Relaxed point defects in TaAsMg4Cu6O12 (C2/m)

Each is one defect in a periodic cell, named by the atoms that it adds and removes. Nearby atoms may have rearranged, and its site needn't be the most stable one. Unless it was free, the lattice is the bulk crystal's, which may come from another functional.

Mg in place of one O atom (As4Cu24Mg17O47Ta4, charge -3, atomic moments summing to 0.7 μB), loosely relaxed in r2SCAN:
96
Lattice="-1.5629 0 10.3952 -0.7814 9.1219 5.1976 -11.5295 0 0.0268" pbc="T T T"
O -10.594 1.484 1.023
Cu -8.779 1.481 1.318
O -1.22 0.015 1.479
O -6.98 1.496 1.582
Mg -6.207 3.065 2.533
As -5.972 0.047 2.605
Mg -11.905 1.508 2.619
As -0.415 4.505 2.621
Cu -3.571 1.511 3.214
O -11.107 3.137 3.594
O -5.309 4.542 3.635
O -11.072 5.863 3.585
Cu -3.475 4.33 3.68
Cu -9.269 3.114 3.869
Cu -9.253 5.892 3.866
O -1.649 4.511 3.99
O -1.763 1.313 4.107
O -7.433 3.037 4.169
O -7.466 6.022 4.216
Mg -6.884 1.442 5.237
Mg -0.951 3.001 5.192
Ta -6.515 4.556 5.195
Mg -0.801 6.019 5.189
Mg -6.537 7.639 5.182
O -5.319 0.266 5.722
Mg -4.101 1.821 5.673
O -5.59 3.096 6.147
O -11.512 1.453 6.178
O -5.673 6.021 6.182
O -11.339 7.625 6.195
O -5.616 9.106 6.197
O -11.523 4.49 6.296
O -2.499 2.558 6.445
Cu -3.818 9.118 6.431
Cu -9.696 4.46 6.508
Cu -3.876 6.249 6.462
Cu -9.719 1.564 6.591
Cu -9.549 7.805 6.579
O -7.853 4.566 6.679
O -2.094 6.237 6.664
O -7.729 7.83 6.837
O -7.924 1.559 6.871
Cu -3.665 3.913 7.169
Mg -1.32 1.528 7.737
Mg -6.946 3.037 7.804
As -1.231 4.567 7.804
Mg -7.007 6.149 7.76
Mg -1.177 7.562 7.772
As -6.879 0.019 7.851
O -6.032 7.581 8.711
O -11.897 3.061 8.792
O -6.121 4.622 8.842
O -11.896 5.925 8.778
O -6.026 1.663 8.892
O -11.823 9.078 8.883
Cu -9.943 0.065 8.956
Cu -10.084 3.028 9.049
Cu -4.247 7.547 9.021
Cu -9.997 9.038 8.989
Cu -10.084 6.047 9.075
O -8.124 0.006 9.232
Cu -4.262 1.599 9.207
O -8.204 9.108 9.237
Cu -4.345 4.642 9.321
O -2.457 1.43 9.437
O -8.288 3.139 9.415
O -8.276 6.092 9.382
O -2.461 7.571 9.395
O -2.57 4.555 9.575
Mg -7.308 1.526 10.387
Mg -1.585 3.049 10.409
Ta -7.403 4.618 10.36
Mg -1.584 6.012 10.431
Mg -7.248 7.715 10.358
Ta -1.621 9.079 10.37
O -6.449 3.176 11.352
O -6.42 6.065 11.356
O -12.171 7.584 11.368
Cu -10.355 7.592 11.635
Cu -4.642 3.131 11.717
O -12.281 4.518 11.662
Cu -4.633 5.953 11.772
Cu -4.681 8.533 11.808
Cu -10.462 4.59 11.877
O -8.635 4.619 11.919
O -8.566 7.666 11.949
O -2.836 8.924 11.918
O -2.819 3.136 12.091
O -2.816 5.893 12.121
Mg -7.724 6.156 12.984
Mg -13.403 7.507 13.019
O -12.56 9.117 14.031
O -6.781 7.521 14.083
Cu -4.987 7.597 14.28
O -3.172 7.653 14.581
Ta -13.772 9.105 15.6

Mg in place of one Cu atom (As4Cu23Mg17O48Ta4, charge +1), loosely relaxed in r2SCAN:
96
Lattice="-1.5629 0 10.3952 -0.7814 9.1219 5.1976 -11.5295 0 0.0268" pbc="T T T"
O -10.629 1.482 1.004
O -7.025 1.362 1.672
Mg -8.89 1.692 1.694
Mg -0.438 1.556 2.586
Mg -6.101 2.999 2.62
O -5.31 1.346 3.551
O -11.042 3.186 3.554
O -11.05 5.918 3.556
O -11.037 0.001 3.684
O -5.251 4.562 3.676
Cu -3.483 1.398 3.824
Cu -3.414 4.562 3.754
Cu -9.232 5.992 3.84
Cu -9.245 3.222 3.93
O -1.582 4.553 3.995
O -1.687 1.493 4.209
O -7.444 3.079 4.221
O -7.443 6.031 4.231
Mg -6.554 1.475 5.209
Mg -12.308 3.076 5.224
Ta -6.499 4.567 5.22
Mg -12.301 6.039 5.22
Mg -6.557 7.64 5.201
O -11.412 1.476 6.19
O -5.646 3.06 6.187
O -5.643 6.058 6.194
O -11.406 7.651 6.194
O -11.477 4.56 6.411
O -5.74 9.117 6.401
Cu -3.898 0 6.641
Cu -9.623 1.403 6.586
Cu -3.849 3.134 6.587
Cu -9.648 4.567 6.641
Cu -3.846 5.984 6.585
Cu -9.625 7.641 6.608
Cu -3.907 9.103 6.638
O -7.817 4.556 6.726
O -2.071 9.111 6.722
O -2.019 5.92 6.847
O -7.802 1.353 6.862
O -2.021 3.2 6.853
O -7.808 7.76 6.864
Mg -12.689 1.567 7.817
Mg -6.953 2.985 7.802
As -1.17 4.562 7.788
Mg -6.951 6.125 7.805
Mg -12.699 7.554 7.815
As -6.942 9.118 7.801
O -6.092 1.355 8.741
O -6.096 7.759 8.743
O -11.839 3.202 8.758
O -11.84 5.924 8.754
O -11.815 0 8.897
O -6.053 4.554 8.862
Cu -4.215 4.557 8.945
Cu -4.264 1.414 9.001
Cu -10.015 3.171 9.001
Cu -10.018 5.985 9.031
Cu -4.266 7.705 9.01
Cu -10.001 9.036 9.057
O -2.383 4.561 9.191
O -8.172 9.121 9.208
O -2.466 1.489 9.398
O -8.236 3.076 9.435
O -8.228 6.036 9.436
O -2.469 7.631 9.405
Mg -7.329 1.474 10.401
Mg -1.582 3.077 10.378
Ta -7.293 4.558 10.403
Mg -1.56 6.04 10.381
Mg -7.325 7.637 10.409
Ta -1.598 9.119 10.391
O -6.419 3.061 11.381
O -6.424 6.044 11.39
O -12.192 7.639 11.385
O -12.251 4.552 11.607
O -6.511 9.118 11.596
Cu -4.625 3.156 11.773
Cu -4.625 5.973 11.783
Cu -10.4 7.705 11.776
O -8.603 4.54 11.937
Cu -10.429 4.601 11.85
O -2.843 9.117 11.928
O -2.793 5.917 12.047
O -2.8 3.205 12.05
O -8.58 7.752 12.061
As -13.476 4.562 13.012
Mg -7.722 6.121 13.004
Mg -13.472 7.554 13.016
As -7.721 9.116 13.001
O -6.869 7.758 13.941
Cu -10.765 9.092 14.133
Cu -5.042 7.702 14.21
O -8.943 9.114 14.402
O -3.245 7.623 14.603
Ta -2.381 9.117 15.574

Mg in place of one As atom (As3Cu24Mg17O48Ta4, charge -3), loosely relaxed in r2SCAN:
96
Lattice="-1.5629 0 10.3952 -0.7814 9.1219 5.1976 -11.5295 0 0.0268" pbc="T T T"
O -10.605 1.451 0.987
O -4.944 0.001 1.201
Cu -3.102 0.035 1.447
Cu -8.834 1.429 1.412
O -7.004 1.358 1.672
Mg -0.39 1.618 2.595
Mg -6.155 2.998 2.609
O -5.307 1.36 3.545
O -11.011 3.011 3.683
O -5.287 4.559 3.667
O -11.011 6.105 3.682
Cu -9.208 0.029 3.772
Cu -3.476 1.435 3.8
Cu -9.251 3.003 3.926
Cu -3.451 4.557 3.898
Cu -9.251 6.119 3.925
O -1.705 1.452 4.228
O -7.427 3.064 4.237
O -1.698 4.557 4.19
O -7.427 6.053 4.237
Mg -0.775 3.105 5.149
Mg -0.776 6.012 5.148
Mg -6.537 1.48 5.212
Ta -6.547 4.558 5.197
Mg -6.536 7.636 5.212
O -11.418 1.472 6.222
O -5.648 3.068 6.195
O -5.648 6.049 6.195
O -11.419 7.644 6.223
O -11.48 4.56 6.449
Cu -9.62 1.426 6.566
Cu -3.841 3.159 6.566
Cu -3.842 5.952 6.564
Cu -9.621 7.686 6.572
O -2.054 0.022 6.728
Cu -9.657 4.564 6.665
O -7.814 4.558 6.743
O -2.056 9.094 6.728
O -7.79 1.359 6.866
O -2.024 3.185 6.865
O -2.026 5.929 6.865
O -7.788 7.757 6.868
Mg -1.171 1.564 7.793
Mg -6.937 2.999 7.806
As -1.176 4.558 7.793
Mg -6.936 6.118 7.807
Mg -1.173 7.552 7.793
As -6.935 9.118 7.807
O -6.086 1.36 8.746
O -11.848 3.188 8.746
O -11.851 5.929 8.745
O -6.083 7.757 8.748
O -11.817 0.021 8.884
O -6.061 4.558 8.871
O -11.818 9.095 8.884
Cu -4.253 1.428 9.038
Cu -4.218 4.552 8.951
Cu -10.034 5.958 9.047
Cu -4.253 7.692 9.045
Cu -10.033 3.163 9.051
O -2.396 4.555 9.167
O -8.147 9.12 9.213
O -2.455 1.469 9.388
O -8.226 3.068 9.418
O -8.226 6.049 9.417
O -2.455 7.644 9.391
Mg -7.337 1.48 10.401
Ta -7.328 4.559 10.418
Mg -1.569 6.012 10.436
Mg -7.336 7.637 10.402
Ta -1.563 9.119 10.391
Mg -13.097 3.104 10.464
O -6.446 3.064 11.376
O -12.175 4.559 11.422
O -6.446 6.053 11.376
O -12.169 7.664 11.383
O -6.506 9.119 11.596
Cu -4.622 2.998 11.687
Cu -10.423 4.558 11.717
Cu -4.621 6.113 11.686
Cu -10.398 7.684 11.812
Cu -4.664 9.089 11.842
O -2.862 3.01 11.929
O -8.588 4.558 11.948
O -2.862 6.104 11.929
O -8.567 7.758 12.068
Mg -1.953 4.557 12.99
Mg -7.718 6.12 13.004
Mg -1.955 7.497 12.991
As -7.717 9.12 13.002
O -6.87 7.758 13.941
Cu -5.04 7.686 14.199
Cu -10.771 9.078 14.165
O -8.928 9.116 14.41
O -3.269 7.663 14.624
Ta -2.345 9.118 15.588

Mg in place of one As atom (As3Cu24Mg17O48Ta4, charge -2, atomic moments summing to 1.1 μB), loosely relaxed in r2SCAN:
96
Lattice="-1.5629 0 10.3952 -0.7814 9.1219 5.1976 -11.5295 0 0.0268" pbc="T T T"
O -10.604 1.455 0.989
O -4.944 0.003 1.202
Cu -3.104 0.033 1.448
Cu -8.834 1.419 1.409
O -7.007 1.357 1.671
Mg -0.39 1.614 2.596
Mg -6.155 2.995 2.609
O -5.306 1.36 3.545
O -11.009 3.016 3.68
O -5.281 4.561 3.668
O -11.009 6.103 3.682
Cu -9.208 0.03 3.771
Cu -3.477 1.421 3.807
Cu -9.251 2.998 3.905
Cu -3.443 4.559 3.891
Cu -9.254 6.121 3.92
O -1.706 1.454 4.228
O -7.431 3.068 4.236
O -1.696 4.557 4.185
O -7.432 6.048 4.235
Mg -6.537 1.479 5.211
Mg -12.301 3.1 5.18
Ta -6.547 4.557 5.203
Mg -0.774 6.015 5.153
Mg -6.536 7.637 5.212
O -11.415 1.472 6.222
O -5.642 3.07 6.193
O -5.643 6.046 6.194
O -11.415 7.646 6.225
O -11.478 4.561 6.448
Cu -9.619 1.42 6.568
Cu -3.837 3.16 6.566
Cu -3.838 5.95 6.561
Cu -9.62 7.691 6.573
O -2.056 0.02 6.728
Cu -9.658 4.565 6.662
O -7.818 4.559 6.741
O -2.059 9.095 6.727
O -7.79 1.36 6.865
O -2.022 3.187 6.864
O -2.025 5.927 6.864
O -7.789 7.756 6.867
As -6.936 -0.001 7.804
Mg -12.699 1.563 7.819
Mg -6.938 2.998 7.806
As -1.175 4.558 7.793
Mg -6.937 6.119 7.807
Mg -1.173 7.553 7.793
As -6.936 9.117 7.807
O -6.086 1.362 8.746
O -11.849 3.19 8.747
O -11.852 5.927 8.747
O -6.084 7.756 8.748
O -11.814 0.021 8.885
O -6.058 4.558 8.873
O -11.816 9.096 8.884
Cu -4.254 1.424 9.037
Cu -4.217 4.551 8.953
Cu -10.038 5.957 9.048
Cu -4.254 7.697 9.043
Cu -10.037 3.167 9.054
O -2.397 4.555 9.167
O -8.149 9.121 9.211
O -2.458 1.47 9.387
O -8.232 3.071 9.419
O -8.233 6.048 9.42
O -2.458 7.644 9.39
Mg -7.339 1.48 10.4
Mg -1.569 3.101 10.432
Ta -7.33 4.56 10.412
Mg -1.571 6.015 10.432
Mg -7.337 7.638 10.402
Ta -1.562 9.119 10.391
O -6.443 3.069 11.378
O -12.177 4.559 11.427
O -6.443 6.049 11.377
O -12.167 7.661 11.384
O -6.505 9.118 11.597
Cu -4.619 2.995 11.691
Cu -10.431 4.556 11.725
Cu -4.622 6.117 11.706
Cu -10.397 7.695 11.807
Cu -4.665 9.088 11.843
O -2.863 3.012 11.931
O -8.594 4.556 11.946
O -2.863 6.099 11.932
O -8.568 7.757 12.068
Mg -1.953 4.558 12.991
Mg -7.719 6.122 13.004
Mg -1.954 7.501 12.99
O -6.868 7.759 13.942
Cu -5.04 7.697 14.204
Cu -10.769 9.08 14.164
O -8.929 9.114 14.408
O -3.269 7.661 14.623
Ta -2.344 9.119 15.589

Ta in place of one O atom (As4Cu24Mg16O47Ta5, charge +1), loosely relaxed in r2SCAN:
96
Lattice="-1.5629 0 10.3952 -0.7814 9.1219 5.1976 -11.5295 0 0.0268" pbc="T T T"
O -4.883 0.13 1.009
O -10.679 1.411 1.099
Cu -3.099 0.003 1.293
Cu -8.878 1.457 1.438
O -7.024 1.513 1.616
As -6.169 0.204 2.491
Mg -6.438 3.246 2.467
Mg -0.535 1.423 2.634
As -0.456 4.435 2.664
O -11.209 3.034 3.643
O -5.309 4.606 3.64
O -11.074 5.767 3.627
Cu -4.271 2.714 3.7
Cu -9.238 0.058 3.84
Cu -3.455 4.921 3.819
Cu -9.252 5.915 3.84
Cu -9.356 3.068 3.888
O -7.393 0.12 3.993
Ta -3.999 0.281 4.02
O -1.661 4.501 4.074
O -7.515 3.168 4.155
O -7.469 6.144 4.205
O -2.103 0.934 4.259
Mg -6.772 1.626 5.228
Ta -6.623 4.668 5.206
Mg -6.481 7.72 5.164
Mg -0.87 3.031 5.273
Mg -12.281 5.951 5.298
Ta -12.226 9.023 5.272
O -5.168 0.335 5.495
O -5.714 3.172 6.145
O -11.528 1.426 6.157
O -5.631 6.079 6.163
O -11.36 7.545 6.285
Cu -9.693 1.5 6.496
Cu -3.911 3.145 6.537
O -11.521 4.447 6.465
Cu -3.835 5.917 6.554
Cu -9.689 4.547 6.675
O -7.858 4.693 6.724
Cu -9.563 7.717 6.704
O -2.073 8.982 6.744
O -7.9 1.571 6.829
O -2.093 3.104 6.901
O -2.027 5.829 6.913
O -7.697 7.888 6.897
As -6.839 0.106 7.809
Mg -1.202 1.459 7.835
Mg -6.987 3.091 7.796
As -1.191 4.451 7.849
Mg -6.854 6.219 7.792
Mg -12.671 7.448 7.875
O -11.888 3.078 8.794
O -6.053 4.628 8.848
O -11.824 5.779 8.808
Cu -9.91 0.022 8.933
O -6.009 1.703 8.854
O -5.727 7.564 8.855
O -11.872 9.085 8.938
Cu -10.064 3.13 9.046
Cu -4.232 4.412 8.997
Cu -9.994 5.971 8.989
Cu -4.237 1.543 9.103
Cu -4.025 6.893 9.064
O -8.073 0.083 9.171
O -2.402 4.439 9.259
O -8.191 6.176 9.332
O -8.279 3.214 9.424
O -2.454 1.347 9.468
O -2.324 7.391 9.503
Mg -7.3 1.627 10.335
Mg -7.332 7.729 10.337
Ta -7.33 4.696 10.352
Mg -1.611 2.953 10.452
Mg -13.019 5.868 10.504
Ta -13.045 8.92 10.522
O -6.521 3.227 11.408
O -6.404 6.149 11.352
O -12.157 7.479 11.497
O -12.319 4.389 11.697
Cu -10.341 7.669 11.722
Cu -4.726 3.152 11.818
O -8.68 4.774 11.843
Cu -4.621 5.979 11.772
Cu -10.501 4.604 11.851
O -8.545 7.787 11.944
O -2.778 8.949 12.049
Cu -4.636 9.072 12.002
O -2.904 3.091 12.119
O -2.812 5.814 12.112
Mg -7.724 6.255 12.965
Mg -13.447 7.418 13.109
O -6.763 7.625 14.057
O -12.534 9.04 14.152
Cu -4.983 7.584 14.296
O -3.188 7.541 14.685

Ta in place of one O atom (As4Cu24Mg16O47Ta5, charge +3), loosely relaxed in r2SCAN:
96
Lattice="-1.5629 0 10.3952 -0.7814 9.1219 5.1976 -11.5295 0 0.0268" pbc="T T T"
O -10.58 1.457 0.978
O -4.831 0.054 1.127
Cu -8.766 1.483 1.248
Cu -3.01 0.027 1.443
O -6.954 1.488 1.508
Mg -6.149 3.126 2.415
As -5.996 0.084 2.493
Mg -11.822 1.562 2.647
As -11.852 4.546 2.624
O -10.933 3.197 3.565
O -5.219 4.56 3.617
O -11.009 5.916 3.561
Cu -9.083 3.156 3.718
O -10.874 0.025 3.829
Cu -3.367 4.436 3.757
Cu -9.194 5.954 3.843
O -1.527 4.518 4.002
O -7.249 2.881 4.141
O -1.652 1.487 4.223
Cu -3.671 1.551 4.198
O -7.387 5.983 4.21
O -7.708 0.086 4.472
Ta -6.199 1.366 4.92
Mg -12.205 3.059 5.219
Ta -6.378 4.642 5.2
Mg -12.265 6.02 5.21
Mg -6.475 7.679 5.164
Mg -9.408 0.614 5.417
O -5.657 2.951 6.127
O -11.21 1.406 6.166
O -5.563 6.084 6.163
O -11.341 7.627 6.15
O -5.757 0.05 6.332
Cu -9.507 7.682 6.317
Cu -3.774 3.014 6.448
O -11.414 4.539 6.428
Cu -3.866 0.141 6.478
Cu -9.591 4.544 6.626
O -7.754 4.552 6.616
Cu -3.767 5.942 6.568
O -2.027 0.024 6.739
O -7.934 1.34 6.845
O -1.949 3.166 6.842
O -1.956 5.899 6.845
O -7.712 7.833 6.827
O -1.967 9.105 6.798
Cu -9.801 2.034 7.392
Mg -6.98 3.001 7.742
As -7.021 0.012 7.82
Mg -12.658 1.552 7.832
As -12.653 4.545 7.817
Mg -6.912 6.168 7.775
Mg -12.607 7.534 7.818
Cu -9.872 8.829 8.307
O -6.101 1.376 8.643
O -11.793 3.19 8.787
O -5.993 4.559 8.752
O -11.8 5.911 8.76
O -6.076 7.738 8.784
Cu -4.155 4.529 8.905
Cu -4.26 1.411 8.952
Cu -9.985 5.985 8.994
Cu -4.252 7.743 9.078
O -8.158 0.011 9.232
O -2.337 4.544 9.183
Cu -10.02 3.312 9.304
O -2.472 1.479 9.41
O -8.182 3.149 9.408
O -8.19 6.03 9.355
O -2.426 7.624 9.384
Mg -7.279 1.546 10.328
Ta -7.162 4.608 10.33
Mg -13.067 3.07 10.427
Mg -13.046 6.025 10.419
Mg -7.427 7.584 10.373
Ta -1.642 9.112 10.364
O -6.34 3.103 11.326
O -6.372 6.11 11.346
O -12.169 7.643 11.398
O -12.205 4.553 11.607
Cu -4.573 5.962 11.748
Cu -4.551 3.168 11.764
Cu -10.372 4.608 11.772
O -8.536 4.649 11.838
Cu -10.435 7.463 11.952
O -2.733 3.177 12.074
O -2.759 5.898 12.053
O -8.599 7.747 12.09
Mg -7.652 6.139 12.958
Mg -13.453 7.542 13.02
O -6.846 7.807 13.883
O -12.593 9.116 14.091
Cu -5.016 7.764 14.18
Cu -10.778 9.113 14.245
O -3.236 7.619 14.607
Ta -2.371 9.118 15.579

Ta in place of one O atom (As4Cu24Mg16O47Ta5, charge +5), loosely relaxed in r2SCAN:
96
Lattice="-1.5629 0 10.3952 -0.7814 9.1219 5.1976 -11.5295 0 0.0268" pbc="T T T"
O -10.669 1.52 0.976
Cu -8.905 1.366 1.441
O -7.088 1.281 1.737
Mg -0.525 1.698 2.464
Mg -6.218 2.943 2.648
O -11.106 3.234 3.49
O -5.413 1.249 3.612
O -11.074 5.955 3.563
Cu -9.681 0.625 3.748
O -5.296 4.511 3.685
Cu -3.46 4.571 3.697
Cu -3.533 1.285 3.839
Cu -9.298 3.145 3.838
O -1.631 4.609 3.925
O -1.658 1.433 4.129
Cu -9.301 5.878 4.052
O -7.517 3.05 4.248
O -7.487 6.009 4.263
Mg -0.832 3.088 5.07
Ta -0.802 0.074 5.227
Mg -6.683 1.436 5.223
Ta -6.516 4.526 5.219
Mg -0.815 6.068 5.158
Mg -6.563 7.602 5.201
O -11.407 7.664 6.148
O -11.443 1.564 6.185
O -5.724 3.019 6.208
O -5.624 6.012 6.186
O -5.759 0.022 6.438
Cu -9.679 4.359 6.41
O -11.543 4.535 6.35
O -5.74 9.103 6.397
Cu -9.647 1.489 6.538
Cu -9.615 7.685 6.538
Cu -3.943 3.023 6.557
Cu -3.899 0.017 6.67
O -7.872 4.552 6.747
Cu -3.833 6.03 6.653
Cu -3.892 9.08 6.66
O -2.11 3.095 6.754
O -2.037 9.118 6.794
O -7.856 1.355 6.898
O -1.963 5.921 6.889
O -7.808 7.704 6.898
As -1.318 4.394 7.619
As -6.969 0.05 7.831
Mg -12.693 1.536 7.831
Mg -6.972 3.01 7.833
Mg -6.901 6.105 7.797
Mg -12.586 7.548 7.783
As -6.927 9.051 7.773
Cu -9.789 5.589 8.35
O -11.862 3.256 8.682
O -6.041 7.729 8.736
O -6.137 1.36 8.779
O -11.852 0.003 8.889
Cu -10.036 3.155 8.925
O -6.087 4.616 8.922
Cu -4.298 1.418 9.023
Cu -4.208 4.716 8.988
Cu -4.146 7.687 8.956
Cu -10.034 0.022 9.052
O -2.299 4.661 9.125
O -11.279 6.54 9.099
O -2.487 1.53 9.38
O -8.282 3.109 9.439
O -2.273 7.685 9.366
O -8.422 8.888 9.378
O -8.367 6.201 9.601
Ta -9.931 7.601 10.077
Ta -1.649 0.028 10.383
Mg -7.39 1.459 10.426
Mg -13.079 3.133 10.382
Mg -12.959 6.099 10.379
Ta -7.318 4.516 10.477
Mg -7.03 7.621 10.469
O -11.766 7.835 11.207
O -6.48 3.043 11.416
O -6.402 6.006 11.437
O -12.245 4.62 11.582
Cu -4.668 3.218 11.726
Cu -4.576 6.01 11.733
O -2.839 3.321 11.949
Cu -10.444 4.635 11.901
O -8.752 7.71 11.874
O -2.797 9.059 11.892
O -8.632 4.544 11.957
O -2.732 6.034 11.981
Cu -10.526 7.281 12.627
As -1.967 4.627 12.93
Mg -7.754 6.081 13.011
Mg -2.032 7.57 13.08
O -6.964 7.744 13.871
Cu -5.125 7.714 14.179
O -8.992 9.088 14.403
O -3.334 7.663 14.628

Ta in place of one O atom (As4Cu24Mg16O47Ta5, charge +7), loosely relaxed in r2SCAN:
96
Lattice="-1.5629 0 10.3952 -0.7814 9.1219 5.1976 -11.5295 0 0.0268" pbc="T T T"
Ta -0.029 0.028 0.034
O -10.637 1.53 1.032
Cu -8.861 1.34 1.428
O -1.188 0.004 1.662
O -7.027 1.262 1.685
Mg -0.564 1.757 2.441
Mg -6.237 2.936 2.645
O -11.095 3.255 3.477
O -5.438 1.207 3.599
O -11.063 5.976 3.562
O -5.294 4.492 3.673
Cu -3.453 4.57 3.701
Cu -9.294 3.346 3.82
Cu -9.255 1.072 3.927
Cu -3.545 1.272 3.864
O -1.619 4.614 3.914
Cu -9.285 5.96 4.004
O -1.667 1.426 4.117
O -7.525 3.041 4.237
O -7.48 5.996 4.244
Mg -0.822 3.075 5.058
Mg -6.549 7.581 5.144
Ta -6.501 4.546 5.214
Mg -0.795 6.05 5.162
Ta -1.042 0.028 5.313
Mg -6.628 1.497 5.267
O -11.463 1.459 6.094
O -5.718 3.029 6.208
O -5.637 6.024 6.179
O -11.389 7.639 6.174
O -11.53 4.501 6.349
O -5.639 9.097 6.301
O -5.83 0 6.382
Cu -9.672 4.352 6.409
Cu -9.686 1.427 6.542
Cu -9.584 7.697 6.484
Cu -3.935 3.02 6.557
Cu -3.843 5.979 6.614
Cu -3.801 9.084 6.623
Cu -3.991 0.029 6.692
O -7.87 4.547 6.725
O -2.094 3.055 6.762
O -1.982 5.858 6.847
O -7.883 1.324 6.893
O -7.773 7.742 6.876
As -1.304 4.365 7.612
As -6.783 9.063 7.625
Mg -12.68 7.464 7.734
As -6.965 0.045 7.835
Mg -6.985 3.015 7.814
Mg -6.945 6.09 7.779
Mg -12.678 1.539 7.876
Cu -9.891 5.521 8.367
O -6.104 1.363 8.731
O -11.836 3.235 8.681
O -6.091 7.749 8.707
O -11.835 0.008 8.907
O -6.08 4.627 8.905
Cu -4.265 1.428 9.037
Cu -10.011 3.119 8.951
Cu -4.193 4.704 8.977
O -11.317 6.628 9.04
Cu -4.188 7.678 8.95
O -2.276 4.653 9.109
Cu -10.025 0.097 9.152
O -2.324 7.669 9.342
O -2.46 1.522 9.441
O -8.248 3.109 9.44
O -8.945 8.746 9.494
O -8.386 6.144 9.618
Ta -9.894 7.319 10.215
Mg -7.354 1.464 10.361
Mg -13.039 3.146 10.39
Mg -12.982 6.111 10.373
Ta -7.231 4.454 10.494
Mg -6.995 7.569 10.467
O -11.9 7.876 11.165
O -6.447 2.984 11.435
O -6.399 5.987 11.437
O -12.225 4.659 11.572
Cu -4.641 3.231 11.717
Cu -4.577 6 11.734
Cu -10.423 4.66 11.833
O -2.82 3.365 11.926
O -8.615 4.518 11.921
O -8.782 7.596 11.946
O -2.738 6.062 11.986
O -2.916 9.081 12.022
Cu -10.637 7.574 12.644
As -1.96 4.661 12.92
Mg -7.76 6.065 13.003
Mg -2.06 7.565 13.13
O -6.939 7.747 13.847
Cu -5.109 7.724 14.216
O -8.976 9.092 14.411
O -3.324 7.683 14.692

Ta in place of one O atom (As4Cu24Mg16O47Ta5, charge -1), loosely relaxed in r2SCAN:
96
Lattice="-1.5629 0 10.3952 -0.7814 9.1219 5.1976 -11.5295 0 0.0268" pbc="T T T"
Cu -2.981 0.112 1.043
O -10.746 1.523 0.989
Cu -8.96 1.69 1.067
O -4.8 0.047 1.247
O -7.221 1.471 1.494
Mg -0.418 1.562 2.606
As -0.392 4.552 2.608
As -6.811 0.191 2.67
Mg -6 3.023 2.698
Ta -4.574 0.094 3.244
O -11.036 3.214 3.567
O -11.091 5.925 3.57
Cu -9.212 3.214 3.837
Cu -3.447 4.636 3.824
O -5.295 4.655 3.757
Cu -3.389 2.168 3.93
Cu -9.285 6.001 3.899
O -1.599 4.546 4.023
O -7.411 3.068 4.207
O -1.535 1.526 4.294
O -7.513 6.065 4.314
Ta -12.29 0.028 5.248
O -5.34 0.157 5.177
Mg -0.82 6.026 5.191
Mg -6.696 1.554 5.304
Mg -12.219 3.077 5.26
Ta -6.569 4.593 5.251
Mg -6.55 7.658 5.297
Cu -3.743 0.238 6.055
O -5.679 3.107 6.231
O -11.479 7.582 6.187
O -11.378 1.471 6.287
O -5.696 6.054 6.27
O -11.501 4.569 6.43
Cu -3.846 3.109 6.46
Cu -9.703 7.523 6.514
Cu -3.885 5.937 6.587
O -2.054 0.007 6.746
Cu -9.596 1.455 6.653
Cu -9.677 4.596 6.689
O -2.017 9.099 6.716
O -2.029 3.185 6.847
O -7.853 4.571 6.787
O -7.809 1.473 6.91
O -2.061 5.899 6.858
O -7.938 7.798 6.896
Mg -1.174 1.558 7.803
As -1.196 4.547 7.8
Mg -1.229 7.527 7.787
Mg -6.965 3 7.879
Mg -6.975 6.07 7.859
O -11.889 3.19 8.778
O -11.858 5.904 8.754
O -11.941 9.072 8.811
O -6.086 4.502 8.943
O -5.833 7.272 8.882
O -6.037 1.569 8.954
Cu -4.246 4.484 9.005
Cu -10.081 3.134 9.117
Cu -10.037 5.982 9.062
Cu -4.259 1.564 9.182
O -2.404 4.561 9.209
Cu -4.093 7.014 9.295
Cu -10.237 8.934 9.284
O -2.456 1.463 9.381
O -8.466 9.095 9.391
O -8.294 3.107 9.483
O -8.242 6.053 9.455
O -2.385 7.58 9.488
Mg -7.326 1.516 10.426
Mg -1.637 3.085 10.395
Mg -7.273 7.599 10.433
Ta -7.358 4.559 10.467
Mg -12.999 6.037 10.462
O -6.465 3.08 11.416
O -6.418 6.022 11.453
O -12.154 7.646 11.452
O -12.267 4.54 11.623
Cu -4.61 5.913 11.743
Cu -10.345 7.652 11.768
Cu -4.678 3.045 11.93
Cu -10.432 4.532 11.877
O -8.602 4.555 12.02
O -8.541 7.674 12.03
O -2.822 3.205 12.08
O -2.792 5.911 12.053
Mg -1.956 7.555 12.983
Mg -7.751 6.154 13.067
As -7.55 9.113 13.081
O -12.552 9.108 14.107
O -6.836 7.569 14.187
Cu -10.692 9.119 14.159
Cu -5.051 7.555 14.404
O -8.843 9.12 14.442
O -3.24 7.634 14.585
Ta -13.853 9.105 15.59
